Relaxed structures from a DFT study of interstitial O near the interface of amorphous HfO2 on amorphous In3GaZn2O8

They can include metastable forms and reference structures, such as a clean host or a free molecule. Learned potentials proposed many of the starting structures, and made any amorphous part.

A periodic cell (Ga10Hf40In30O161Zn20), relaxed in r2SCAN:
261
Lattice="11 0 0 0 11 0 0 0 26.6804" pbc="T T T"
In 1.708 9.248 0.248
O 4.321 5.726 0.319
O 5.027 10.997 0.525
Ga 0.827 4.067 0.735
O 3.459 8.26 0.719
In 9.595 1.836 0.941
O 10.511 5.389 0.91
Zn 5.024 1.868 1.061
O 0.388 7.779 1.105
O 6.96 5.307 1.435
Zn 6.888 7.427 1.437
O 7.428 9.634 1.458
O 8.84 7.325 1.557
In 9.597 9.386 1.789
O 0.526 2.612 1.904
O 0.688 10.196 1.898
In 1.828 0.95 2.028
O 1.92 4.986 2.029
In 4.786 9.502 1.977
In 3.662 6.476 2.102
Zn 7.206 0.402 2.25
In 8.845 5.283 2.324
O 3.514 2.169 2.391
Zn 5.899 4.103 2.449
Ga 0.72 6.432 2.367
O 9.222 0.412 2.477
O 6.341 2.246 2.538
O 9.065 3.208 2.738
O 5.365 7.603 2.759
O 3.088 10.437 3.012
O 2.117 7.312 3.222
Zn 3.009 3.788 3.332
O 4.576 5.001 3.485
O 5.774 10.682 3.493
O 10.521 5.866 3.651
In 1.5 9.202 3.694
Zn 4.308 0.918 3.775
In 10.915 3.472 3.913
O 10.221 9.076 3.859
Zn 7.694 2.415 3.969
O 0.652 1.331 4.225
O 7.911 5.625 4.252
In 9.928 0.131 4.525
In 5.779 6.571 4.67
In 9.253 7.369 4.708
O 7.277 8.085 4.846
O 7.949 0.666 4.917
O 1.842 3.821 4.909
In 6.617 9.924 5.291
O 3.724 1.628 5.435
O 7.102 3.08 5.703
O 9.834 3.69 5.65
O 3.89 6.922 5.705
O 1.654 8.782 5.682
Ga 8.1 4.648 5.872
In 1.686 1.807 5.993
In 2.65 5.323 6.245
O 4.642 9.764 6.191
O 6.32 5.489 6.37
O 10.385 0.036 6.531
Ga 3.286 8.496 6.505
O 9.863 7.985 6.572
Ga 4.327 0.487 6.762
Zn 5.516 3.56 6.867
O 2.142 10.929 6.95
In 7.708 1.372 6.968
Zn 0.3 9.306 6.955
O 7.333 10.324 7.206
O 5.63 1.575 7.43
O 3.812 4.185 7.493
O 8.828 5.345 7.457
O 1.042 5.564 7.474
In 10.581 4.039 7.689
O 0.934 2.343 7.899
Ga 9.158 7.088 7.957
O 2.988 0.422 8.093
O 9.111 2.368 8.089
Zn 6.388 6.065 8.177
O 2.899 8.135 8.284
In 10.437 0.648 8.517
O 6.346 4.098 8.807
O 7.546 7.554 8.782
O 0.545 9.805 8.889
Zn 1.502 6.771 8.963
In 7.049 9.676 9.128
O 10.448 7.049 9.289
Zn 5.429 1.294 9.412
Zn 2.123 2.035 9.431
In 4.33 4.47 9.547
In 2.664 9.76 9.624
O 7.308 1.208 9.701
In 8.029 3.359 9.748
O 9.075 10.039 9.727
O 5.007 10.371 9.667
O 10.069 4.267 9.808
O 5.284 6.434 9.836
O 4.021 2.454 9.913
O 2.662 5.653 10.235
Ga 10.529 8.831 10.244
O 10.479 1.233 10.491
O 1.393 8.046 10.712
O 2.343 0.477 10.759
Ga 9.825 5.928 10.785
In 7.027 7.06 11.012
In 3.779 7.192 11.128
In 8.576 0.569 11.229
O 1.666 2.979 11.203
O 8.03 5.263 11.176
O 6.697 9.09 11.225
O 9.194 7.67 11.334
In 10.615 3.054 11.601
Ga 5.197 10.129 11.608
O 3.583 9.154 11.659
Zn 0.784 0.401 11.847
O 8.515 2.695 11.764
In 3.606 1.926 11.958
O 4.064 4.08 12.116
In 2.048 4.804 12.12
O 10.831 9.704 12.071
O 10.892 5.259 12.186
O 5.474 0.903 12.263
O 5.413 6.763 12.557
In 1.361 8.361 12.8
Zn 8.065 4.215 12.903
O 10.834 1.52 13.146
In 9.141 8.812 13.093
O 8.13 10.74 13.054
O 2.6 6.603 13.203
Ga 5.004 5.105 13.277
O 2.63 1.004 13.584
O 5.244 9.865 13.701
O 6.416 4.093 13.806
O 10.725 7.521 13.882
O 1.235 3.936 13.966
Zn 5.892 8.049 13.997
O 7.745 7.708 14.073
Hf 6.386 0.443 14.232
Zn 3.404 10.373 14.342
O 9.215 4.603 14.412
Hf 10.989 5.604 14.385
Zn 9.779 0.718 14.652
Hf 1.189 2.036 14.695
O 2.256 8.78 14.691
O 4.329 5.303 15.012
O 5.208 1.94 15.1
O 8.094 0.443 15.415
Hf 3.153 6.996 15.357
O 0.486 10.948 15.374
Zn 8.302 6.723 15.571
O 10.432 2.426 15.663
O 4.91 7.986 15.68
Hf 5.827 3.903 15.779
O 1.499 5.926 15.844
O 2.465 2.388 16.233
O 5.868 10.779 16.195
O 10.01 5.964 16.264
O 3.123 10.73 16.295
O 7.491 2.812 16.384
Hf 9.264 3.87 16.428
O 6.957 5.463 16.381
Hf 1.369 9.748 16.663
Hf 4.348 1.214 16.854
O 7.65 7.955 17.048
Hf 5.824 8.949 17.209
Hf 7.797 0.925 17.332
O 2.524 7.837 17.302
O 4.663 3.416 17.353
O 10.813 8.301 17.373
O 0.144 4.115 17.594
Hf 0.654 6.429 17.666
O 9.491 10.692 17.664
Hf 2.026 3.323 17.919
O 8.63 4.654 18.215
O 5.949 1.284 18.325
O 9.247 2.085 18.257
Hf 7.082 6.029 18.349
Hf 9.052 8.816 18.332
O 5.314 7.398 18.431
O 4.498 9.912 18.532
O 7.236 10.036 18.531
O 1.297 10.678 18.472
O 3.367 1.886 18.68
O 2.193 5.192 18.722
O 0.899 2.14 19.129
Hf 10.491 0.569 19.234
Hf 3.595 8.153 19.348
Hf 5.242 3.008 19.444
Hf 10.052 3.683 19.434
O 5.985 4.826 19.352
O 10.679 5.875 19.504
O 8.351 7.197 19.489
O 1.476 7.721 19.734
O 10.013 9.491 19.999
Hf 5.911 10.713 20.044
Hf 2.507 0.67 20.086
O 6.827 2.442 20.51
Hf 1.525 5.784 20.64
O 4.52 1.043 20.733
O 9.829 1.945 20.714
O 8.716 4.503 20.734
O 3.62 6.597 20.655
O 2.724 9.701 20.726
O 5.104 9.055 20.924
O 0.645 0.182 21.007
O 0.491 3.997 21.038
O 4.274 3.695 21.13
Hf 9.292 6.35 21.139
Hf 0.704 9.075 21.189
O 7.348 10.682 21.39
O 2.3 1.925 21.712
O 0.096 6.982 21.884
Hf 7.49 3.485 21.998
Hf 0.323 2.147 22.08
O 8.024 7.614 22.09
Hf 4.391 5.495 22.202
O 6.403 5.201 22.381
O 2.257 5.638 22.533
Hf 4.146 2.148 22.648
Hf 3.908 9.131 22.583
Hf 8.203 9.528 22.661
O 1.961 8.56 22.815
O 10.216 9.406 22.793
O 4.179 0.031 23.115
O 8.845 5.364 23.082
O 6.181 2.36 23.256
O 8.884 2.61 23.288
O 4.802 7.363 23.276
O 4.028 4.053 23.612
O 0.601 0.67 23.726
O 0.43 3.249 23.811
Hf 7.245 6.585 23.797
Hf 1.343 6.867 23.821
O 7.264 8.646 24.259
O 8.598 10.919 24.259
Hf 9.716 4.199 24.54
O 3.21 1.841 24.561
Hf 7.506 1.706 24.686
Hf 10.496 10.249 24.687
O 6.114 0.187 24.932
O 10.919 5.907 24.896
O 3.731 9.191 24.853
O 5.745 5.781 24.997
O 2.791 6.297 25.048
O 0.576 8.502 25.226
Hf 4.106 0.112 25.261
Hf 1.165 1.886 25.272
O 8.042 3.502 25.51
O 8.388 6.253 25.491
Hf 3.856 4.299 25.581
Hf 4.474 7.375 25.584
Hf 7.27 9.878 26.067
O 10.821 0.565 26.2
O 10.591 3.119 26.19
O 9.28 9.14 26.202
O 5.293 3.137 26.341
O 2.162 3.507 26.278
Zn 6.758 4.694 26.305
Hf 10.016 7.112 26.339
O 2.361 0.307 26.503
O 6.03 8.282 26.544
O 7.898 0.957 26.655

A periodic cell (Ga10Hf40In30O161Zn20, charge +1, net moment 1 μB), relaxed in r2SCAN:
261
Lattice="11 0 0 0 11 0 0 0 26.6804" pbc="T T T"
In 1.713 9.261 0.243
O 4.33 5.754 0.33
O 5.032 0.029 0.526
Ga 0.838 4.088 0.728
O 3.458 8.279 0.735
In 9.625 1.839 0.942
O 10.521 5.409 0.91
Zn 5.051 1.896 1.042
O 0.391 7.809 1.123
O 6.969 5.333 1.428
Zn 6.907 7.447 1.439
O 7.45 9.646 1.462
O 8.857 7.343 1.598
In 9.623 9.403 1.803
O 0.561 2.635 1.921
O 0.711 10.229 1.907
In 1.877 0.97 1.95
O 1.934 5.039 2.004
In 4.818 9.522 1.959
In 3.663 6.526 2.108
Zn 7.232 0.435 2.205
In 8.851 5.282 2.308
O 3.533 2.204 2.381
Zn 5.901 4.126 2.427
Ga 0.725 6.463 2.376
O 9.248 0.426 2.494
O 6.335 2.267 2.55
O 9.069 3.212 2.733
O 5.379 7.63 2.769
O 3.118 10.473 2.988
Zn 3.013 3.842 3.262
O 2.107 7.339 3.28
O 4.588 5.031 3.472
O 5.806 10.707 3.476
O 10.532 5.855 3.646
Zn 4.342 0.95 3.729
In 1.539 9.257 3.702
In 10.903 3.489 3.905
O 10.273 9.094 3.888
Zn 7.694 2.42 3.969
O 0.64 1.404 4.315
O 7.917 5.61 4.251
In 9.957 0.159 4.55
In 5.804 6.565 4.649
In 9.269 7.362 4.662
O 7.308 8.077 4.84
O 7.969 0.682 4.923
O 1.876 3.897 4.869
In 6.664 9.925 5.237
O 3.732 1.548 5.437
O 7.112 3.079 5.716
O 9.853 3.718 5.663
O 3.891 6.926 5.682
O 1.757 9.038 5.753
Ga 8.109 4.647 5.878
In 1.779 2.019 5.962
O 4.667 9.743 6.154
In 2.658 5.354 6.253
O 6.314 5.499 6.369
Ga 3.351 8.465 6.535
O 9.9 7.866 6.552
O 10.274 10.934 6.579
Ga 4.451 0.464 6.731
Zn 5.533 3.586 6.869
O 1.883 0.069 7.039
In 7.72 1.368 6.975
Zn 0.226 9.228 6.964
O 7.26 10.338 7.191
O 5.627 1.604 7.46
O 3.791 4.146 7.463
O 8.789 5.296 7.505
O 1.041 5.542 7.478
In 10.571 4.024 7.709
O 2.94 0.154 7.897
O 0.982 2.336 7.896
Ga 9.142 7.045 7.961
O 9.13 2.349 8.097
Zn 6.382 6.059 8.185
O 2.894 8.089 8.283
In 10.408 0.594 8.537
O 6.329 4.086 8.809
O 7.539 7.554 8.769
O 0.524 9.742 8.889
Zn 1.484 6.73 8.987
In 7.024 9.672 9.112
O 10.43 7.021 9.296
Zn 5.418 1.3 9.449
Zn 2.045 2.081 9.496
In 4.313 4.456 9.534
O 4.954 10.376 9.625
O 7.301 1.195 9.688
In 8.026 3.356 9.744
In 2.618 9.675 9.675
O 9.058 10.031 9.719
O 10.076 4.243 9.824
O 5.271 6.419 9.836
O 3.971 2.439 9.888
O 2.65 5.621 10.24
Ga 10.497 8.804 10.256
O 10.477 1.225 10.493
O 2.309 0.466 10.684
O 1.381 8.008 10.718
Ga 9.816 5.911 10.795
In 7.019 7.053 11.012
In 8.564 0.56 11.229
O 1.643 2.956 11.243
O 8.022 5.252 11.168
In 3.777 7.15 11.162
O 6.659 9.082 11.181
O 9.18 7.664 11.339
In 10.587 3.041 11.639
O 3.567 9.133 11.648
Ga 5.172 10.12 11.588
O 8.489 2.683 11.759
Zn 0.788 0.392 11.859
In 3.597 1.917 11.956
O 4.057 4.065 12.11
In 2.037 4.789 12.139
O 10.831 9.688 12.064
O 5.454 0.893 12.229
O 10.882 5.245 12.193
O 5.421 6.747 12.559
In 1.347 8.338 12.811
Zn 8.05 4.207 12.905
O 8.1 10.712 13.038
In 9.14 8.805 13.108
O 10.809 1.499 13.153
O 2.615 6.594 13.184
Ga 4.996 5.088 13.28
O 2.59 0.962 13.539
O 5.231 9.858 13.681
O 6.404 4.071 13.803
O 10.714 7.504 13.883
O 1.22 3.916 13.969
Zn 5.888 8.046 13.999
O 7.738 7.691 14.065
Hf 6.376 0.431 14.232
Zn 3.394 10.358 14.341
O 9.207 4.575 14.412
Hf 10.974 5.586 14.396
Zn 9.775 0.704 14.676
Hf 1.179 2.013 14.704
O 2.252 8.761 14.687
O 4.323 5.293 15.011
O 5.192 1.926 15.089
O 8.083 0.423 15.408
Hf 3.153 6.991 15.37
O 0.485 10.933 15.371
Zn 8.29 6.715 15.574
O 10.432 2.411 15.67
O 4.909 7.981 15.678
Hf 5.822 3.892 15.781
O 1.492 5.917 15.838
O 2.463 2.375 16.226
O 5.86 10.769 16.185
O 9.998 5.95 16.262
O 3.115 10.722 16.285
O 7.483 2.795 16.378
Hf 9.254 3.855 16.437
O 6.953 5.449 16.381
Hf 1.365 9.736 16.672
Hf 4.343 1.201 16.854
O 7.649 7.948 17.047
Hf 5.823 8.943 17.211
Hf 7.795 0.916 17.332
O 4.658 3.406 17.349
O 2.521 7.831 17.296
O 10.81 8.29 17.373
O 0.141 4.112 17.593
Hf 0.649 6.418 17.665
O 9.491 10.687 17.662
Hf 2.024 3.318 17.913
O 8.625 4.648 18.22
O 5.949 1.278 18.323
O 9.244 2.083 18.251
Hf 9.05 8.811 18.334
Hf 7.077 6.024 18.35
O 5.311 7.393 18.43
O 4.495 9.912 18.526
O 7.234 10.031 18.528
O 1.296 10.673 18.472
O 3.364 1.88 18.676
O 2.19 5.186 18.719
O 0.898 2.139 19.127
Hf 10.489 0.568 19.233
Hf 5.239 3.002 19.443
Hf 10.052 3.683 19.436
O 5.981 4.82 19.351
Hf 3.599 8.154 19.356
O 10.679 5.876 19.505
O 8.346 7.194 19.491
O 1.483 7.722 19.736
O 10.014 9.488 20
Hf 5.911 10.712 20.043
Hf 2.507 0.671 20.088
O 6.827 2.439 20.51
Hf 1.528 5.784 20.64
O 4.521 1.045 20.731
O 9.827 1.946 20.711
O 8.723 4.507 20.744
O 3.623 6.591 20.654
O 2.724 9.704 20.73
O 5.098 9.051 20.917
O 0.643 0.185 21.006
O 0.494 3.996 21.037
O 4.281 3.695 21.135
Hf 9.294 6.357 21.14
Hf 0.705 9.076 21.189
O 7.345 10.682 21.391
O 2.303 1.926 21.714
O 0.101 6.987 21.885
Hf 7.488 3.486 21.994
Hf 0.324 2.149 22.074
O 8.028 7.625 22.093
Hf 4.397 5.498 22.204
O 6.411 5.208 22.383
O 2.262 5.641 22.535
Hf 4.15 2.154 22.646
Hf 3.909 9.137 22.582
Hf 8.205 9.538 22.667
O 1.963 8.568 22.82
O 10.218 9.413 22.799
O 4.2 0.034 23.115
O 8.855 5.381 23.094
O 6.188 2.367 23.265
O 8.888 2.618 23.289
O 4.802 7.374 23.278
O 4.035 4.061 23.619
O 0.606 0.677 23.724
O 0.437 3.256 23.809
Hf 7.254 6.596 23.796
Hf 1.35 6.872 23.818
O 7.267 8.655 24.267
O 8.605 10.929 24.273
Hf 9.727 4.207 24.535
O 3.214 1.842 24.556
Hf 7.513 1.721 24.691
Hf 10.506 10.257 24.686
O 6.128 0.198 24.941
O 10.925 5.917 24.902
O 3.727 9.203 24.863
O 5.751 5.801 24.999
O 2.799 6.309 25.054
O 0.581 8.508 25.233
Hf 4.122 0.122 25.254
Hf 1.176 1.903 25.259
O 8.061 3.513 25.517
O 8.389 6.281 25.507
Hf 3.866 4.327 25.586
Hf 4.482 7.39 25.585
Hf 7.29 9.886 26.067
O 10.839 0.579 26.202
O 10.61 3.134 26.196
O 9.296 9.152 26.213
O 5.314 3.169 26.338
O 2.182 3.511 26.288
Zn 6.78 4.721 26.295
Hf 10.026 7.124 26.341
O 2.375 0.321 26.505
O 6.024 8.314 26.563
O 7.905 0.972 26.678

A periodic cell (Ga10Hf40In30O161Zn20, charge +1, net moment 1 μB), relaxed in r2SCAN:
261
Lattice="11 0 0 0 11 0 0 0 26.6804" pbc="T T T"
O 7.903 0.973 -0.001
In 1.711 9.262 0.245
O 4.329 5.755 0.331
O 5.03 0.03 0.528
Ga 0.836 4.088 0.73
O 3.457 8.28 0.737
In 9.623 1.84 0.944
O 10.519 5.409 0.912
Zn 5.049 1.896 1.044
O 0.389 7.809 1.125
O 6.967 5.333 1.43
Zn 6.905 7.448 1.441
O 7.448 9.646 1.464
O 8.855 7.344 1.6
In 9.622 9.404 1.805
O 0.559 2.635 1.922
O 0.709 10.23 1.909
In 1.875 0.971 1.952
O 1.932 5.04 2.006
In 4.817 9.522 1.96
In 3.662 6.527 2.11
Zn 7.23 0.436 2.207
In 8.849 5.283 2.31
O 3.531 2.205 2.382
Zn 5.899 4.126 2.427
Ga 0.724 6.464 2.378
O 9.246 0.426 2.495
O 6.333 2.268 2.552
O 9.067 3.212 2.735
O 5.377 7.631 2.771
O 3.116 10.473 2.99
Zn 3.011 3.842 3.264
O 2.106 7.339 3.282
O 4.586 5.031 3.474
O 5.804 10.708 3.478
O 10.531 5.855 3.648
Zn 4.34 0.95 3.73
In 1.537 9.258 3.704
In 10.901 3.489 3.906
O 10.271 9.095 3.89
Zn 7.692 2.42 3.97
O 0.638 1.405 4.317
O 7.915 5.61 4.253
In 9.955 0.159 4.551
In 5.803 6.565 4.651
In 9.268 7.362 4.663
O 7.306 8.077 4.842
O 7.967 0.682 4.925
O 1.874 3.897 4.87
In 6.662 9.926 5.239
O 3.73 1.548 5.439
O 7.111 3.079 5.718
O 9.851 3.718 5.665
O 3.889 6.926 5.684
O 1.756 9.039 5.755
Ga 8.107 4.648 5.879
In 1.776 2.018 5.963
O 4.666 9.744 6.156
In 2.657 5.354 6.255
O 6.313 5.5 6.371
Ga 3.35 8.465 6.537
O 9.899 7.866 6.554
O 10.272 10.935 6.581
Ga 4.448 0.464 6.733
Zn 5.532 3.587 6.871
O 1.881 0.069 7.042
In 7.718 1.368 6.976
Zn 0.224 9.229 6.966
O 7.26 10.338 7.193
O 5.626 1.604 7.461
O 3.789 4.146 7.465
O 8.787 5.297 7.507
O 1.039 5.542 7.48
In 10.569 4.025 7.711
O 2.938 0.155 7.899
O 0.98 2.336 7.898
Ga 9.141 7.045 7.962
O 9.129 2.349 8.099
Zn 6.381 6.059 8.187
O 2.892 8.09 8.284
In 10.407 0.595 8.539
O 6.327 4.087 8.811
O 7.538 7.554 8.771
O 0.522 9.742 8.891
Zn 1.482 6.731 8.989
In 7.022 9.672 9.114
O 10.429 7.021 9.297
Zn 5.417 1.3 9.45
Zn 2.044 2.082 9.498
In 4.312 4.456 9.536
O 4.953 10.376 9.627
O 7.299 1.196 9.69
In 8.025 3.356 9.746
In 2.616 9.675 9.677
O 9.056 10.032 9.721
O 10.074 4.244 9.826
O 5.269 6.42 9.838
O 3.97 2.44 9.89
O 2.649 5.621 10.241
Ga 10.495 8.805 10.258
O 10.475 1.226 10.496
O 2.308 0.467 10.686
O 1.381 8.008 10.72
Ga 9.815 5.911 10.797
In 7.017 7.053 11.015
In 8.562 0.561 11.231
O 1.642 2.956 11.245
O 8.021 5.253 11.17
In 3.775 7.151 11.164
O 6.658 9.083 11.183
O 9.178 7.664 11.34
In 10.586 3.041 11.641
O 3.566 9.134 11.65
Ga 5.171 10.121 11.59
O 8.487 2.683 11.762
Zn 0.787 0.392 11.861
In 3.596 1.917 11.958
O 4.055 4.065 12.111
In 2.036 4.79 12.141
O 10.83 9.688 12.066
O 5.453 0.893 12.231
O 10.881 5.246 12.195
O 5.419 6.747 12.561
In 1.346 8.338 12.813
Zn 8.049 4.208 12.907
O 8.099 10.713 13.04
In 9.139 8.805 13.109
O 10.807 1.499 13.155
O 2.613 6.594 13.186
Ga 4.995 5.089 13.282
O 2.588 0.963 13.541
O 5.229 9.858 13.683
O 6.402 4.072 13.805
O 10.713 7.504 13.885
O 1.218 3.917 13.97
Zn 5.886 8.046 14.002
O 7.736 7.691 14.066
Hf 6.375 0.431 14.234
Zn 3.393 10.358 14.343
O 9.206 4.575 14.414
Hf 10.972 5.587 14.398
Zn 9.773 0.704 14.677
Hf 1.177 2.013 14.706
O 2.251 8.761 14.689
O 4.321 5.294 15.013
O 5.191 1.926 15.091
O 8.082 0.423 15.41
Hf 3.151 6.991 15.372
O 0.483 10.933 15.374
Zn 8.288 6.716 15.576
O 10.431 2.411 15.672
O 4.908 7.981 15.68
Hf 5.82 3.892 15.782
O 1.49 5.917 15.84
O 2.461 2.376 16.228
O 5.858 10.769 16.187
O 9.996 5.951 16.264
O 3.113 10.722 16.287
O 7.482 2.796 16.38
Hf 9.253 3.856 16.439
O 6.951 5.45 16.383
Hf 1.363 9.736 16.674
Hf 4.341 1.202 16.856
O 7.647 7.948 17.049
Hf 5.821 8.943 17.213
Hf 7.793 0.916 17.334
O 2.519 7.831 17.298
O 4.656 3.406 17.351
O 10.809 8.291 17.375
O 0.139 4.112 17.595
Hf 0.647 6.418 17.666
O 9.49 10.687 17.664
Hf 2.023 3.318 17.915
O 8.623 4.648 18.222
O 5.947 1.278 18.325
O 9.243 2.084 18.253
Hf 9.049 8.811 18.336
Hf 7.075 6.024 18.352
O 5.31 7.394 18.432
O 4.494 9.913 18.528
O 7.233 10.032 18.53
O 1.294 10.673 18.474
O 3.362 1.88 18.678
O 2.188 5.186 18.721
O 0.896 2.139 19.129
Hf 10.488 0.568 19.235
Hf 5.238 3.002 19.445
Hf 10.05 3.683 19.439
O 5.979 4.821 19.353
Hf 3.597 8.154 19.358
O 10.678 5.876 19.507
O 8.345 7.194 19.493
O 1.481 7.722 19.738
O 10.012 9.488 20.002
Hf 5.909 10.712 20.045
Hf 2.505 0.671 20.089
O 6.826 2.44 20.512
Hf 1.527 5.784 20.642
O 4.52 1.045 20.732
O 9.825 1.946 20.713
O 8.721 4.507 20.746
O 3.622 6.592 20.656
O 2.723 9.704 20.732
O 5.097 9.052 20.919
O 0.641 0.185 21.008
O 0.492 3.996 21.039
O 4.28 3.696 21.137
Hf 9.293 6.358 21.142
Hf 0.704 9.077 21.191
O 7.344 10.682 21.392
O 2.302 1.926 21.716
O 0.099 6.987 21.887
Hf 7.486 3.486 21.996
Hf 0.322 2.149 22.076
O 8.026 7.626 22.095
Hf 4.396 5.499 22.206
O 6.409 5.209 22.385
O 2.26 5.642 22.538
Hf 4.149 2.155 22.648
Hf 3.908 9.138 22.583
Hf 8.203 9.539 22.669
O 1.961 8.568 22.822
O 10.216 9.414 22.801
O 4.198 0.034 23.117
O 8.853 5.382 23.096
O 6.186 2.367 23.267
O 8.886 2.619 23.29
O 4.8 7.374 23.28
O 4.033 4.061 23.621
O 0.604 0.678 23.726
O 0.435 3.257 23.811
Hf 7.252 6.597 23.798
Hf 1.348 6.872 23.82
O 7.266 8.656 24.269
O 8.604 10.929 24.275
Hf 9.726 4.207 24.537
O 3.212 1.842 24.558
Hf 7.512 1.722 24.693
Hf 10.504 10.258 24.688
O 6.127 0.198 24.943
O 10.924 5.917 24.904
O 3.725 9.204 24.865
O 5.749 5.802 25.001
O 2.798 6.309 25.056
O 0.58 8.508 25.235
Hf 4.12 0.122 25.256
Hf 1.174 1.903 25.261
O 8.06 3.514 25.519
O 8.387 6.283 25.509
Hf 3.865 4.328 25.588
Hf 4.48 7.391 25.587
Hf 7.289 9.886 26.069
O 10.838 0.579 26.204
O 10.608 3.134 26.198
O 9.294 9.153 26.215
O 5.312 3.17 26.34
O 2.18 3.511 26.29
Zn 6.779 4.721 26.297
Hf 10.025 7.125 26.343
O 2.373 0.321 26.507
O 6.022 8.314 26.565
